Orthorhombic Ca2Zn2CuAl from first principles

This crystal was built from Ca2Zn3Al (P63/mmc; itself a constructed crystal) by replacing 33.3% of the Zn by Cu in an ordered pattern.

Method
We optimised the atoms and lattice with plane-wave r2SCAN in our DFT code, keeping the symmetry. For comparison we relaxed it with the hybrid HSE06 (our DFT code), PBEsol (our DFT code) and the machine-learned potential PET-MAD-S 1.6.

Computing times, on virtual CPUs of a shared AMD EPYC server
Method | k-points | One run
r2SCAN (our DFT code) | 6×6×4 | 71 s on 1 CPU
r2SCAN (VASP) | 6×6×4 | not given
PBEsol (our DFT code) | 6×6×4 | 70 s on 1 CPU
OFR2 (VASP) | 6×6×4 | not given
HSE06 (our DFT code) | 6×6×4 | 68 s on 6 CPUs
PET-MAD-S 1.6 | n/a | under 1 s on 1 CPU
One run is the wall time to compute the 12-atom cell from scratch, at fixed geometry with those k-points, plus any analysis of its bands, orbitals and charges, which differs between methods.

HSE06 tends to make a metal's bands too wide and its moments too large, so a GGA is often nearer to measurement. The density of states is a broadened average over interpolated bands, and can be 20% or more from the value at the Fermi level itself.

Structure
Orthorhombic, Cmcm (No. 63), with a = 5.529 Å, b = 9.588 Å, c = 8.705 Å
Al 4a (0, 0, 0)
Ca 8f (0, 0.331, 0.057)
Zn 8g (0.254, 0.083, 1/4)
Cu 4c (0, 0.162, 3/4)

Properties
Formation energy (eV/atom): r2SCAN gives −0.282, HSE06 gives −0.250, PBEsol gives −0.265, PET-MAD-S 1.6 gives −0.294
Volume per atom (Å³): r2SCAN gives 19.23, HSE06 gives 20.07, PBEsol gives 18.77, PET-MAD-S 1.6 gives 19.24
Bulk modulus (GPa): r2SCAN gives 60, PBEsol gives 61, PET-MAD-S 1.6 gives 55
Density of states within 0.4 eV of E_F (states/eV per atom): r2SCAN gives 0.43, HSE06 gives 0.38, PBEsol gives 0.47
Shear modulus (GPa): r2SCAN gives 37, PBEsol gives 37, PET-MAD-S 1.6 gives 37
Debye temperature from elasticity (K): r2SCAN gives 361, PBEsol gives 358, PET-MAD-S 1.6 gives 359

It has no band gap in r2SCAN. It has none in HSE06 either.

Stability
At 0 K, PBEsol finds no imaginary vibration at the zone centre.